Relaxed surfaces of Lu3Hf2Mg2GaO12 (I41/acd)

Miller indices refer to the conventional cell with roughly a = 12.4 Å, c = 12.4 Å. A slab's termination, or an adsorbate's site, needn't be the most stable one. Unless it was free, the lattice is the bulk crystal's, which may come from another functional.

A (001) slab (8 Ga, 16 Hf, 24 Lu, 16 Mg and 96 O atoms), relaxed in r2SCAN with the first 64 atoms held:
160
Lattice="12.5382 0 0 0 12.5382 0 0 0 27.1479" pbc="T T F"
O 12.265 0.801 11.415
O 0.273 5.468 11.415
O 6.542 7.07 11.415
O 5.996 11.737 11.415
O 3.422 1.227 11.887
O 9.116 5.042 11.887
O 2.847 7.496 11.887
O 9.691 11.311 11.887
O 7.475 2.413 12.227
O 5.063 3.856 12.227
O 11.332 8.682 12.227
O 1.206 10.125 12.227
Lu 1.585 0 12.613
Mg 4.713 0 12.613
Lu 7.854 0 12.613
Mg 10.982 0 12.613
Hf 3.135 3.135 12.613
Hf 9.404 3.135 12.613
Mg 1.556 6.269 12.613
Lu 4.684 6.269 12.613
Mg 7.826 6.269 12.613
Lu 10.953 6.269 12.613
Hf 3.135 9.404 12.613
Hf 9.404 9.404 12.613
O 1.206 2.413 12.999
O 11.332 3.856 12.999
O 5.063 8.682 12.999
O 7.475 10.125 12.999
O 9.691 1.227 13.338
O 2.847 5.042 13.338
O 9.116 7.496 13.338
O 3.422 11.311 13.338
O 5.996 0.801 13.81
O 6.542 5.468 13.81
O 0.273 7.07 13.81
O 12.265 11.737 13.81
Ga 0 3.135 14.16
Lu 6.269 3.135 14.16
Lu 0 9.404 14.16
Ga 6.269 9.404 14.16
O 3.935 2.862 14.51
O 8.603 3.407 14.51
O 2.334 9.131 14.51
O 10.204 9.677 14.51
O 1.908 0.287 14.982
O 10.63 5.982 14.982
O 4.361 6.556 14.982
O 8.177 12.251 14.982
O 11.816 1.929 15.321
O 0.722 4.34 15.321
O 6.991 8.198 15.321
O 5.547 10.609 15.321
Hf 0 0 15.707
Hf 6.269 0 15.707
Lu 9.404 1.549 15.707
Mg 3.135 1.578 15.707
Lu 3.135 4.72 15.707
Mg 9.404 4.691 15.707
Hf 0 6.269 15.707
Hf 6.269 6.269 15.707
Mg 3.135 7.847 15.707
Lu 9.404 7.818 15.707
Lu 3.135 10.989 15.707
Mg 9.404 10.96 15.707
O 6.797 1.042 7.797
O 12.011 7.311 7.797
O 2.926 3.131 8.063
Lu 6.699 3.108 8.092
O 3.343 9.4 8.063
Lu 12.108 9.377 8.092
O 5.419 4.905 8.158
O 0.85 11.174 8.158
O 8.757 3.217 8.326
Ga 1.216 3.415 8.34
O 10.051 9.486 8.326
Ga 5.053 9.684 8.34
O 10.628 0.2 8.889
O 12.308 4.287 8.943
O 2.078 6.025 8.9
O 8.179 6.469 8.889
O 6.499 10.556 8.943
O 4.191 12.294 8.9
O 0.776 1.8 9.104
Mg 3.59 4.718 9.069
O 5.493 8.069 9.104
Mg 2.68 10.987 9.069
Hf 6.171 0.059 9.342
Mg 9.379 1.629 9.297
Hf 0.098 6.328 9.342
Mg 9.428 7.898 9.297
Hf 6.265 6.2 9.458
Hf 0.004 12.47 9.458
Lu 3.09 1.449 9.691
Lu 9.31 4.79 9.664
Lu 3.179 7.718 9.691
Lu 9.498 11.059 9.664
O 5.404 2.07 9.838
O 0.865 8.339 9.838
O 7.14 4.35 10.109
O 11.667 10.619 10.109
O 8.118 0.307 10.257
O 10.69 6.576 10.257
O 4.385 5.936 10.448
O 1.884 12.205 10.448
O 10.217 2.858 10.744
O 8.59 9.127 10.744
O 2.371 3.426 10.751
O 3.898 9.695 10.751
Lu 12.521 3.125 10.991
Lu 6.287 9.394 10.991
Ga 6.24 3.118 11.055
Ga 0.029 9.387 11.055
O 6.931 1.907 16.235
O 5.615 4.361 16.235
O 11.877 8.176 16.235
O 0.654 10.63 16.235
O 4.276 0.202 16.49
O 8.265 6.068 16.489
O 1.993 6.471 16.49
O 10.542 12.337 16.489
O 2.294 2.753 16.985
O 10.243 3.514 16.982
O 3.976 9.022 16.985
O 8.564 9.783 16.982
Lu 0.001 3.134 17.548
Ga 6.271 3.134 17.483
Lu 6.268 9.403 17.548
Ga 12.537 9.403 17.483
O 0.184 0.762 17.732
O 12.352 5.507 17.731
O 6.085 7.031 17.732
O 6.456 11.776 17.731
O 8.903 1.372 18.178
O 3.636 4.898 18.179
O 9.904 7.641 18.178
O 2.633 11.167 18.179
O 5.053 2.215 18.534
O 7.487 4.053 18.535
O 1.216 8.484 18.534
O 11.321 10.322 18.535
Lu 10.746 0.166 18.581
Lu 1.792 6.103 18.581
Lu 8.061 6.436 18.581
Lu 4.477 12.372 18.581
Mg 1.528 0.024 18.772
Hf 3.07 2.974 18.753
Hf 9.469 3.296 18.752
Mg 11.01 6.248 18.773
Mg 4.741 6.293 18.772
Hf 3.199 9.243 18.753
Hf 9.338 9.565 18.752
Mg 7.797 12.517 18.773
O 11.15 2.324 19.231
O 1.388 3.946 19.231
O 7.657 8.593 19.231
O 4.881 10.215 19.231
O 2.874 1.097 19.523
O 9.665 5.173 19.523
O 3.395 7.366 19.523
O 9.142 11.442 19.523

A (110) slab (8 Ga, 16 Hf, 24 Lu, 16 Mg and 96 O atoms), relaxed in r2SCAN with the first 84 atoms held:
160
Lattice="10.8127 0 0 -3.7264 10.1503 0 0 0 32.9717" pbc="T T F"
Hf 0 0 12.053
Hf 5.406 0 12.053
Hf -1.863 5.075 12.053
Hf 3.543 5.075 12.053
O 1.834 3.954 12.426
O -0.154 6.197 12.426
O 6.799 1.342 12.812
O 5.694 8.808 12.812
O 9.497 1.389 12.906
O 2.996 8.761 12.906
Lu 2.691 1.896 13.174
Mg 6.276 3.168 13.153
O 4.4 3.592 13.199
O 8.092 6.559 13.199
Mg 6.217 6.983 13.153
Lu -1.011 8.254 13.174
O 4.051 0.061 13.605
O -2.371 10.089 13.605
O -1.384 4.27 13.927
O 3.064 5.88 13.927
Lu 8.11 0 14.269
Ga -0.932 2.538 14.269
Lu 0.84 5.075 14.269
Ga 2.612 7.613 14.269
O 0.851 2.71 14.612
O 0.829 7.441 14.612
O 6.654 3.789 14.934
O 5.839 6.362 14.934
O 3.46 2.244 15.34
O -1.78 7.906 15.34
Mg 4.504 0.63 15.385
Lu 4.462 4.433 15.365
Lu 8.03 5.717 15.365
Mg -2.824 9.52 15.385
O 8.936 1.781 15.632
O 3.557 8.369 15.632
O 6.398 0.768 15.727
O 6.095 9.382 15.727
O 2.235 4.528 16.113
O -0.555 5.622 16.113
Hf 1.772 2.538 16.486
Hf 7.178 2.538 16.486
Hf -0.092 7.613 16.486
Hf 5.315 7.613 16.486
O 1.308 0.547 16.859
O 0.372 9.603 16.859
O 7.958 4.307 17.245
O 4.534 5.843 17.245
O 5.42 3.294 17.339
O 7.072 6.856 17.339
Lu 9.894 0.642 17.607
O 0.083 2.831 17.632
Mg -0.961 4.445 17.586
Mg 2.641 5.705 17.586
O 1.597 7.319 17.632
Lu 2.599 9.509 17.607
O 7.702 1.287 18.038
O 4.791 8.864 18.038
O 2.692 2.366 18.36
O -1.012 7.785 18.36
Lu 2.703 0 18.702
Ga 4.475 2.538 18.702
Lu 6.246 5.075 18.702
Ga -2.795 7.613 18.702
O 4.928 0.805 19.045
O -3.248 9.345 19.045
O -0.508 5.014 19.367
O 2.188 5.136 19.367
O 9.955 1.484 19.773
Mg 8.08 1.908 19.818
Lu 0.852 3.179 19.798
Lu 0.828 6.971 19.798
Mg 4.412 8.243 19.818
O 2.537 8.667 19.773
O 4.859 3.686 20.065
O 7.634 6.465 20.065
O 7.557 3.733 20.16
O 4.936 6.418 20.16
O 1.709 1.121 20.546
O -0.029 9.029 20.546
Hf 0 0 20.919
Hf 5.406 0 20.919
Hf -1.863 5.075 20.919
Hf 3.543 5.075 20.919
O -0.337 5.552 7.259
O 7.993 7.275 7.289
Hf -0.707 7.389 7.429
O 1.008 8.348 7.414
O 5.232 9.124 7.621
Hf 6.031 7.422 7.692
O 4.801 5.862 8.022
Mg 1.809 9.717 8.498
Mg 10.004 0.306 8.646
O 4.152 0.947 8.759
O 9.329 2.177 8.761
Lu -0.934 4.198 8.807
Lu 2.849 5.353 8.85
O -2.728 9.547 8.918
O 1.137 4.203 9.281
O -0.746 7.582 9.388
O 6.457 2.879 9.594
O 6.276 7.396 9.672
Ga -2.651 7.736 9.746
Ga 4.742 2.328 9.814
O 8.364 5.699 10.029
Lu 6.231 5.063 10.103
Lu -1.049 10.119 10.089
O 4.024 4.108 10.166
O 2.788 9.761 10.265
O 9.342 0.041 10.539
O 2.623 6.52 10.59
Lu 8.216 1.985 10.69
Mg 0.665 7.035 10.799
Mg 0.901 3.196 10.918
O -1.011 3.542 11
Lu 4.432 8.409 10.986
O 1.379 1.348 11.257
O 4.126 1.488 11.361
O -2.435 8.63 11.401
O 0.288 8.827 11.39
O 5.154 6.229 11.713
O 7.2 4.087 11.803
O 5.337 9.162 21.169
O 7.017 1.154 21.259
O -0.572 3.555 21.571
O 2.151 3.752 21.581
O 2.262 6.563 21.611
O -0.484 6.423 21.715
Lu 6.295 3.333 21.986
O -2.874 8.617 21.971
Mg -0.962 8.272 22.053
Mg 2.528 1.96 22.173
Lu 6.353 7.06 22.282
O 4.486 1.445 22.381
O 7.479 5.116 22.433
O 4.651 4.686 22.707
O 2.16 9.183 22.806
O 10.227 0.624 22.943
Lu 0.814 5.044 22.883
Lu 4.368 10.138 22.869
Ga -0.787 2.661 23.225
Ga 2.879 7.403 23.158
O 8.139 2.321 23.299
O 4.594 7.954 23.378
O 1.117 2.507 23.583
O -0.726 9.278 23.691
Lu 4.712 0.277 24.122
O -0.865 4.472 24.054
O 2.289 6.023 24.213
O 7.465 7.252 24.211
Lu -2.797 9.273 24.165
Mg 8.141 5.381 24.325
Mg 3.672 4.642 24.473
O 6.664 0.787 24.95
Hf 7.894 2.346 25.28
O 7.095 4.049 25.351
Hf 1.156 2.314 25.542
O 2.871 3.273 25.558
O 1.526 0.477 25.712
O 9.856 2.2 25.683

A (001) slab (8 Ga, 16 Hf, 24 Lu, 16 Mg and 96 O atoms), relaxed in r2SCAN with the first 60 atoms held:
160
Lattice="12.5382 0 0 0 12.5382 0 0 0 27.6192" pbc="T T F"
O 9.116 1.227 11.887
O 3.422 5.042 11.887
O 9.691 7.496 11.887
O 2.847 11.311 11.887
O 5.063 2.413 12.227
O 7.475 3.856 12.227
O 1.206 8.682 12.227
O 11.332 10.125 12.227
Mg 1.556 0 12.613
Lu 4.684 0 12.613
Mg 7.826 0 12.613
Lu 10.953 0 12.613
Hf 3.135 3.135 12.613
Hf 9.404 3.135 12.613
Lu 1.585 6.269 12.613
Mg 4.713 6.269 12.613
Lu 7.854 6.269 12.613
Mg 10.982 6.269 12.613
Hf 3.135 9.404 12.613
Hf 9.404 9.404 12.613
O 11.332 2.413 12.999
O 1.206 3.856 12.999
O 7.475 8.682 12.999
O 5.063 10.125 12.999
O 2.847 1.227 13.338
O 9.691 5.042 13.338
O 3.422 7.496 13.338
O 9.116 11.311 13.338
O 6.542 0.801 13.81
O 5.996 5.468 13.81
O 12.265 7.07 13.81
O 0.273 11.737 13.81
Ga 0 3.135 14.16
Lu 6.269 3.135 14.16
Lu 0 9.404 14.16
Ga 6.269 9.404 14.16
O 8.603 2.862 14.51
O 3.935 3.407 14.51
O 10.204 9.131 14.51
O 2.334 9.677 14.51
O 10.63 0.287 14.982
O 1.908 5.982 14.982
O 8.177 6.556 14.982
O 4.361 12.251 14.982
O 0.722 1.929 15.321
O 11.816 4.34 15.321
O 5.547 8.198 15.321
O 6.991 10.609 15.321
Hf 0 0 15.707
Hf 6.269 0 15.707
Lu 3.135 1.549 15.707
Mg 9.404 1.578 15.707
Mg 3.135 4.691 15.707
Lu 9.404 4.72 15.707
Hf 0 6.269 15.707
Hf 6.269 6.269 15.707
Lu 3.135 7.818 15.707
Mg 9.404 7.847 15.707
Mg 3.135 10.96 15.707
Lu 9.404 10.989 15.707
O 5.655 1.025 7.825
O 11.924 11.513 7.825
Lu 6.575 2.852 8.162
O 3.347 3.047 8.213
O 9.616 9.492 8.213
Lu 0.306 9.686 8.162
O 8.598 3.141 8.283
O 2.329 9.398 8.283
Mg 3.789 1.167 8.504
Mg 10.058 11.371 8.504
O 2.058 0.233 8.689
Ga 1.612 2.908 8.745
O 1.184 4.748 8.65
O 7.453 7.79 8.65
Ga 7.881 9.63 8.745
O 8.328 12.305 8.689
O 10.776 6.013 8.851
O 4.507 6.526 8.851
O 12.5 2.19 8.993
O 6.23 10.348 8.993
Mg 9.549 4.543 9.286
Mg 3.28 7.995 9.286
Hf 0.119 0.184 9.367
Hf 6.388 12.354 9.367
Hf 0.131 6.171 9.546
Hf 6.4 6.367 9.546
Lu 9.239 1.524 9.736
O 5.742 4.264 9.662
Lu 3.286 4.916 9.659
Lu 9.555 7.623 9.659
O 12.011 8.274 9.662
Lu 2.97 11.014 9.736
O 4.438 0.03 10.007
O 7 1.802 10.016
O 0.731 10.737 10.016
O 10.707 12.508 10.007
O 8.275 5.788 10.192
O 2.006 6.75 10.192
O 2.148 3.04 10.627
O 8.417 9.498 10.627
O 10.28 3.328 10.652
O 4.011 9.211 10.652
Ga 6.278 3.131 11.082
Ga 0.009 9.407 11.082
Lu 12.479 3.004 11.185
Lu 6.21 9.534 11.185
O 12.317 5.459 11.316
O 6.048 7.079 11.316
O 0.27 0.787 11.368
O 6.539 11.751 11.368
O 5.619 1.935 16.001
O 6.893 4.288 15.993
O 0.624 8.25 15.993
O 11.889 10.603 16.001
O 8.236 0.205 16.325
O 4.323 6.071 16.31
O 10.592 6.467 16.31
O 1.966 12.333 16.325
O 2.276 3.412 16.839
O 8.545 9.127 16.839
O 10.255 2.776 16.903
O 3.986 9.762 16.903
Ga 6.296 3.112 17.345
Ga 0.027 9.426 17.345
O 0.348 5.457 17.537
O 6.617 7.081 17.537
O 12.306 0.626 17.644
Lu 12.508 3.25 17.601
Lu 6.239 9.288 17.601
O 6.037 11.913 17.644
O 8.776 4.843 17.939
O 2.507 7.695 17.939
O 3.589 1.272 17.981
O 9.858 11.266 17.981
O 4.888 3.882 18.125
O 11.157 8.656 18.125
O 7.484 2.151 18.315
O 1.215 10.387 18.315
Lu 1.77 0.118 18.51
Lu 8.04 12.421 18.51
Hf 9.425 3.085 18.673
Hf 3.032 3.285 18.652
Hf 9.301 9.253 18.652
Hf 3.156 9.453 18.673
Mg 10.953 0.056 18.775
Lu 4.76 6.222 18.81
Lu 11.029 6.316 18.81
Mg 4.684 12.482 18.775
Mg 7.732 6.195 18.971
Mg 1.463 6.343 18.971
O 1.345 2.24 19.106
O 11.14 3.952 19.135
O 4.871 8.586 19.135
O 7.614 10.299 19.106
O 9.597 1.15 19.443
O 2.892 5.107 19.367
O 9.161 7.431 19.367
O 3.328 11.388 19.443
O 6.243 5.668 19.965
O 12.512 6.87 19.965

A (100) slab (8 Ga, 16 Hf, 24 Lu, 16 Mg and 96 O atoms), relaxed in r2SCAN with the first 64 atoms held:
160
Lattice="12.3792 0 0 0 12.5382 0 0 0 27.7782" pbc="T T F"
O 3.821 1.227 11.673
O 10.01 5.042 11.673
O 8.559 7.496 11.673
O 2.369 11.311 11.673
Lu 6.19 1.549 11.96
Mg 0 1.578 11.96
Hf 3.095 3.135 11.96
Hf 9.284 3.135 11.96
Lu 0 4.72 11.96
Mg 6.19 4.691 11.96
Mg 0 7.847 11.96
Lu 6.19 7.818 11.96
Hf 3.095 9.404 11.96
Hf 9.284 9.404 11.96
Lu 0 10.989 11.96
Mg 6.19 10.96 11.96
O 8.559 1.227 12.248
O 2.369 5.042 12.248
O 3.821 7.496 12.248
O 10.01 11.311 12.248
O 11.182 2.862 12.761
O 4.993 3.407 12.761
O 1.197 9.131 12.761
O 7.387 9.677 12.761
O 0.726 0.287 13.187
O 6.915 5.982 13.187
O 11.653 6.556 13.187
O 5.464 12.251 13.187
Lu 3.095 0 13.51
Mg 9.284 0 13.538
Mg 3.095 6.269 13.538
Lu 9.284 6.269 13.51
O 2.709 2.413 13.889
O 8.898 3.856 13.889
O 9.67 8.682 13.889
O 3.481 10.125 13.889
O 6.576 1.929 14.373
O 0.386 4.34 14.373
O 5.804 8.198 14.373
O 11.993 10.609 14.373
O 10.481 0.801 14.822
O 4.292 5.468 14.822
O 1.898 7.07 14.822
O 8.087 11.737 14.822
Hf 0 0 15.095
Hf 6.19 0 15.095
Ga 1.547 3.135 15.095
Lu 4.642 3.135 15.095
Ga 7.737 3.135 15.095
Lu 10.832 3.135 15.095
Hf 0 6.269 15.095
Hf 6.19 6.269 15.095
Lu 1.547 9.404 15.095
Ga 4.642 9.404 15.095
Lu 7.737 9.404 15.095
Ga 10.832 9.404 15.095
O 4.292 0.801 15.368
O 10.481 5.468 15.368
O 8.087 7.07 15.368
O 1.898 11.737 15.368
O 0.386 1.929 15.817
O 6.576 4.34 15.817
O 11.993 8.198 15.817
O 5.804 10.609 15.817
O 9.307 3.556 7.532
O 3.073 9.825 7.532
O 12.035 1.961 8.139
O 5.81 4.177 8.084
O 0.344 8.23 8.139
O 6.569 10.446 8.084
Ga 10.662 3.099 8.548
Ga 1.718 9.368 8.548
O 8.015 0.857 8.593
O 1.74 5.367 8.601
O 4.364 7.126 8.593
O 10.64 11.636 8.601
Hf 0.019 0.078 8.892
Lu 7.809 3.143 8.863
Hf 6.053 6.091 8.933
Hf 12.36 6.347 8.892
Lu 4.57 9.412 8.863
Hf 6.327 12.361 8.933
Ga 4.756 3.136 9.04
Ga 7.623 9.405 9.04
O 1.855 0.99 9.14
Lu 1.29 3.191 9.062
O 10.524 7.259 9.14
Lu 11.089 9.46 9.062
O 7.864 5.363 9.328
O 4.516 11.632 9.328
O 11.768 4.393 9.365
O 0.611 10.662 9.365
O 5.668 1.716 9.542
O 6.711 7.985 9.542
O 3.356 3.682 9.928
O 9.023 9.951 9.928
O 9.748 2.384 10.071
O 2.631 8.653 10.071
Lu 9.345 0.127 10.204
Lu 3.034 6.396 10.204
Mg 3.107 0.001 10.254
Mg 9.272 6.27 10.254
O 11.728 0.285 10.715
O 5.29 5.815 10.704
O 0.651 6.554 10.715
O 7.09 12.084 10.704
O 1.124 2.94 11.198
O 7.327 3.325 11.199
O 11.255 9.209 11.198
O 5.052 9.594 11.199
O 2.715 3.929 16.237
O 9.664 10.198 16.237
O 8.891 2.37 16.296
O 3.488 8.639 16.296
Lu 3.113 6.172 16.578
Lu 9.266 12.441 16.578
Mg 9.27 6.247 16.733
Mg 3.109 12.516 16.733
O 6.975 0.346 16.977
O 5.404 6.615 16.977
O 0.723 6.047 17.077
O 11.657 12.316 17.077
O 11.156 3.281 17.216
O 1.223 9.55 17.216
O 4.869 2.981 17.389
O 7.51 9.25 17.389
O 2.289 1.374 17.813
O 10.09 7.643 17.813
Lu 0.085 1.772 18.09
Lu 6.012 4.788 18.135
Lu 12.294 8.041 18.09
Lu 6.367 11.057 18.135
Mg 5.993 1.611 18.247
Hf 9.272 2.984 18.183
Mg 11.785 4.872 18.16
Mg 6.386 7.88 18.247
Hf 3.107 9.253 18.183
Mg 0.595 11.141 18.16
O 9.675 4.948 18.336
O 2.705 11.217 18.336
Hf 3.007 3.276 18.367
Hf 9.372 9.545 18.367
O 3.541 5.244 18.575
O 8.838 11.513 18.575
O 7.323 3.075 18.685
O 5.056 9.344 18.685
O 1.038 3.793 18.827
O 11.341 10.062 18.827
O 4.98 0.02 18.862
O 7.399 6.289 18.862
O 10.269 1.468 18.954
O 2.11 7.738 18.954
Mg 1.561 5.841 19.249
Mg 10.818 12.11 19.249
O 0.485 0.097 19.524
O 11.894 6.366 19.524
Lu 2.9 0.41 19.641
Lu 9.479 6.679 19.641
O 3.529 2.357 20.002
O 8.85 8.626 20.002

A (101) slab (8 Ga, 16 Hf, 24 Lu, 16 Mg and 96 O atoms), relaxed in r2SCAN with the first 80 atoms held:
160
Lattice="10.8127 0 0 3.5432 10.2157 0 0 0 32.6311" pbc="T T F"
O 8.127 5.431 12.025
O 8.261 10.061 12.081
Mg 2.824 0.073 12.37
Lu 1.011 2.621 12.37
Mg 10.002 5.181 12.37
Lu 8.189 7.729 12.37
O 10.38 7.034 12.715
O 5.962 8.425 12.659
O 7.817 2.601 12.942
O 5.119 2.66 13.03
O 11.685 9.298 13.414
Lu 6.43 0.728 13.471
Lu 6.417 4.566 13.484
Ga 2.795 5.836 13.471
O 4.577 6.218 13.492
Mg 13.578 9.662 13.463
O 2.371 1.335 13.748
O 10.525 3.978 13.784
O 2.411 4.083 13.79
O 10.488 1.274 13.854
O 7.186 6.619 14.258
O 9.147 8.876 14.34
Hf 3.726 2.652 14.572
Hf 9.133 2.652 14.572
Hf 5.498 7.76 14.572
Hf 10.904 7.76 14.572
O 12.662 6.643 14.805
O 3.81 8.9 14.887
O 7.778 4.029 15.29
O 5.042 1.221 15.354
O 7.74 1.326 15.36
O 5.081 3.968 15.396
Lu 1.036 0.737 15.661
Lu 11.836 4.575 15.673
Mg 8.23 5.857 15.681
O 10.124 6.221 15.731
O 6.419 9.301 15.653
Ga 8.201 9.683 15.673
O 2.334 2.644 16.114
O 10.449 2.702 16.202
O 11.428 8.485 16.429
O 5.034 7.095 16.485
Mg 8.264 0.123 16.774
Lu 6.442 2.683 16.774
Mg 4.629 5.231 16.774
Lu 2.807 7.79 16.774
O 2.735 5.459 17.064
O 13.682 10.089 17.12
O 8.654 9.119 17.347
O 7.825 6.551 17.435
O 1.892 0.364 17.818
Mg 2.857 2.033 17.868
Ga 10.064 3.315 17.876
O 11.01 4.873 17.896
Lu 10.052 7.153 17.888
Lu 6.43 8.422 17.876
O 7.298 1.011 18.189
O 8.282 3.526 18.195
O 5.673 4.389 18.153
O 4.732 1.862 18.259
O 12.243 7.207 18.662
O 4.205 8.32 18.744
Hf 0.183 0.13 18.977
Hf 5.59 0.13 18.977
Hf 1.955 5.238 18.977
Hf 7.361 5.238 18.977
O 10.517 2.157 19.209
O 2.479 3.27 19.291
O 9.99 8.614 19.695
O 9.049 6.087 19.801
O 6.44 6.95 19.759
O 7.424 9.465 19.765
Lu 8.293 2.054 20.078
Lu 4.67 3.324 20.065
O 3.713 5.603 20.057
Ga 4.658 7.162 20.078
Mg 11.865 8.443 20.086
O 12.83 10.113 20.135
O 6.897 3.925 20.519
O 6.068 1.357 20.607
O 4.191 2.976 7.644
O 8.54 2.446 7.678
Mg 8.37 0.6 7.877
Mg 4.383 4.801 8.041
Lu 6.319 2.641 8.277
O 6.552 0.422 8.37
O 6.232 4.847 8.403
Lu 2.755 7.718 8.406
O 12.197 4.068 8.503
O 0.67 1.441 8.569
Lu 10.112 3.285 8.908
O 12.931 9.606 8.866
Lu 2.752 2.101 8.987
O 7.27 10.084 8.954
O 9.083 5.302 9.061
Mg 9.981 6.917 9.185
O 3.594 6.017 9.291
O 4.569 8.579 9.301
Ga 6.357 8.658 9.325
O 11.871 7.003 9.427
O 5.002 2.003 9.975
Hf 5.542 0.075 10.095
Hf 0.111 0.22 10.059
O 7.54 3.174 10.088
Hf 1.833 5.072 10.136
Hf 7.309 5.18 10.081
O 6.824 7.26 10.318
O 9.53 8.278 10.415
O 9.948 1.863 10.804
O 2.759 3.423 10.839
O 1.761 0.869 10.994
O 11.016 4.32 11.004
O 7.305 0.369 11.231
Ga 8.188 1.989 11.279
Mg 4.63 3.304 11.307
O 5.548 5.026 11.322
Lu 4.613 7.021 11.352
Lu 11.678 8.376 11.405
O 13.824 9.065 11.551
O 2.408 6.411 11.763
O 1.023 0.456 20.803
O 12.005 4.957 20.878
Mg 2.843 0.033 21.187
Lu 1.097 2.681 21.191
Mg 10.155 5.351 21.179
Lu 8.299 7.808 21.202
O 9.755 3.477 21.502
O 3.205 1.893 21.587
O 4.285 7.794 21.725
O 12.431 7.813 21.835
O 8.217 1.448 22.214
O 4.643 4.013 22.162
Ga 6.53 0.771 22.314
Mg 6.464 4.626 22.342
Lu 2.925 5.976 22.353
Lu 13.71 9.659 22.357
O 7.028 6.467 22.517
O 9.669 9.222 22.485
O 9.724 6.579 22.563
O 6.977 9.087 22.561
O 10.904 1.694 23.213
Hf 3.824 2.539 23.319
Hf 9.198 2.862 23.278
O 2.123 3.777 23.349
Hf 5.545 7.66 23.52
Hf 11.118 8.022 23.533
O 5.481 1.421 23.639
O 7.692 4.075 23.727
O 4.409 6.098 23.858
O 4.351 9.233 23.936
O 12.219 9.588 23.883
O 12.291 6.382 24.094
Lu 8.417 6.169 24.234
Ga 11.729 4.725 24.287
Lu 8.123 9.532 24.299
Mg 1.266 0.762 24.416
O 3.097 1.131 24.625
O 10.086 4.26 24.653
O 6.976 7.741 24.924
O 9.621 7.971 24.882
